Relaxed surfaces of C17H23 (P-3)

Miller indices refer to the conventional cell with roughly a = 4.4 Å, c = 40.4 Å. A slab's termination, or an adsorbate's site, needn't be the most stable one. Unless it was free, the lattice is the bulk crystal's, which may come from another functional.

A (0001) slab (34 C and 46 H atoms), relaxed in r2SCAN+rVV10 with the first 55 atoms held:
80
Lattice="4.3551 0 0 -2.1775 3.7716 0 0 0 51.8464" pbc="T T F"
C 0 0 11.703
C 2.178 1.257 11.703
C 0 2.514 11.703
C 1.452 0 12.216
C -0.726 1.257 12.216
C 1.452 2.514 12.216
C 1.452 0 13.764
C -0.726 1.257 13.764
C 1.452 2.514 13.764
C 2.904 0 14.251
C 0.726 1.257 14.251
C -1.452 2.514 14.251
H 2.904 0.001 15.355
H 0.727 1.256 15.355
H 2.902 2.514 15.355
H -0.469 1.601 17.662
H 1.026 2.565 17.662
H -0.556 3.378 17.662
C 0 2.514 18.028
H 0 2.514 19.115
H 2.178 1.257 19.853
C 2.178 1.257 20.94
H 2.754 0.407 21.303
H 1.153 1.183 21.303
H 2.625 2.182 21.303
H -0.454 1.593 23.643
H 1.025 2.582 23.643
H -0.571 3.368 23.643
C 0 2.514 24.006
H 0 2.514 25.093
H 2.178 1.257 25.863
C 2.178 1.257 26.951
H 2.748 0.403 27.314
H 1.153 1.19 27.314
H 2.632 2.178 27.314
H -0.455 1.594 29.661
H 1.025 2.58 29.661
H -0.57 3.369 29.661
C 0 2.514 30.025
H 0 2.514 31.112
H 2.178 1.257 31.886
C 2.178 1.257 32.974
H 2.747 0.403 33.337
H 1.153 1.191 33.337
H 2.633 2.178 33.337
H -0.454 1.593 35.685
H 1.025 2.581 35.685
H -0.57 3.368 35.685
C 0 2.514 36.048
H 0 2.514 37.135
H 2.178 1.257 37.905
C 2.178 1.257 38.992
H 2.748 0.403 39.356
H 1.153 1.19 39.356
H 2.632 2.178 39.356
H 1.452 0 6.51
H -0.726 1.257 6.51
H 1.452 2.514 6.51
C 1.452 0 7.614
C -0.726 1.257 7.614
C 1.452 2.514 7.614
C 2.903 0 8.101
C 0.726 1.257 8.101
C -1.452 2.514 8.101
C 2.903 0 9.649
C 0.726 1.257 9.649
C -1.452 2.514 9.649
C 0 0 10.162
C 2.178 1.257 10.162
C 0 2.514 10.162
H -0.461 1.597 41.697
H 1.025 2.575 41.697
H -0.565 3.372 41.697
C 0 2.514 42.06
H 0 2.514 43.147
H 2.178 1.257 43.937
C 2.178 1.257 45.025
H 2.732 0.393 45.386
H 1.152 1.209 45.386
H 2.649 2.17 45.386

A (0001) slab (34 C and 46 H atoms), relaxed in r2SCAN+rVV10 with the first 62 atoms held:
80
Lattice="4.3551 0 0 -2.1775 3.7716 0 0 0 53.3789" pbc="T T F"
H 0 2.514 11.759
H 2.178 1.257 12.529
C 2.178 1.257 13.616
H 2.748 0.403 13.979
H 1.153 1.19 13.979
H 2.632 2.178 13.979
H -0.448 1.59 16.319
H 1.024 2.589 16.319
H -0.577 3.364 16.319
C 0 2.514 16.682
H 0 2.514 17.769
H 2.178 1.257 18.506
C 2.178 1.257 19.594
H 2.734 0.394 19.96
H 1.152 1.207 19.96
H 2.647 2.171 19.96
H -0.725 1.257 22.267
H 1.451 2.515 22.267
H -0.726 3.77 22.267
C 1.452 0 23.371
C -0.726 1.257 23.371
C 1.452 2.515 23.371
C 2.903 0 23.858
C 0.726 1.257 23.858
C -1.452 2.514 23.858
C 2.903 0 25.406
C 0.726 1.257 25.406
C -1.452 2.514 25.406
C 0 0 25.919
C 2.178 1.257 25.919
C 0 2.514 25.919
C 0 0 27.46
C 2.178 1.257 27.46
C 0 2.514 27.46
C 1.452 0 27.973
C -0.726 1.257 27.973
C 1.452 2.514 27.973
C 1.452 0 29.521
C -0.726 1.257 29.521
C 1.452 2.514 29.521
C 2.904 0 30.008
C 0.726 1.257 30.008
C -1.452 2.514 30.008
H 2.904 0.001 31.112
H 0.727 1.256 31.112
H 2.902 2.514 31.112
H -0.469 1.601 33.419
H 1.026 2.565 33.419
H -0.556 3.378 33.419
C 0 2.514 33.785
H 0 2.514 34.872
H 2.178 1.257 35.61
C 2.178 1.257 36.697
H 2.754 0.407 37.06
H 1.153 1.183 37.06
H 2.625 2.182 37.06
H -0.454 1.593 39.4
H 1.025 2.582 39.4
H -0.571 3.368 39.4
C 0 2.514 39.763
H 0 2.514 40.85
H 2.178 1.257 41.62
H 2.178 1.257 6.468
C 2.178 1.257 7.556
H 2.699 0.373 7.919
H 1.151 1.247 7.919
H 2.682 2.151 7.919
H -0.463 1.598 10.308
H 1.025 2.572 10.308
H -0.562 3.374 10.308
C 0 2.514 10.671
C 2.178 1.257 42.708
H 2.74 0.398 43.071
H 1.152 1.2 43.071
H 2.64 2.174 43.071
H -0.504 1.62 45.46
H 1.026 2.525 45.46
H -0.522 3.398 45.46
C 0 2.514 45.823
H 0 2.514 46.911
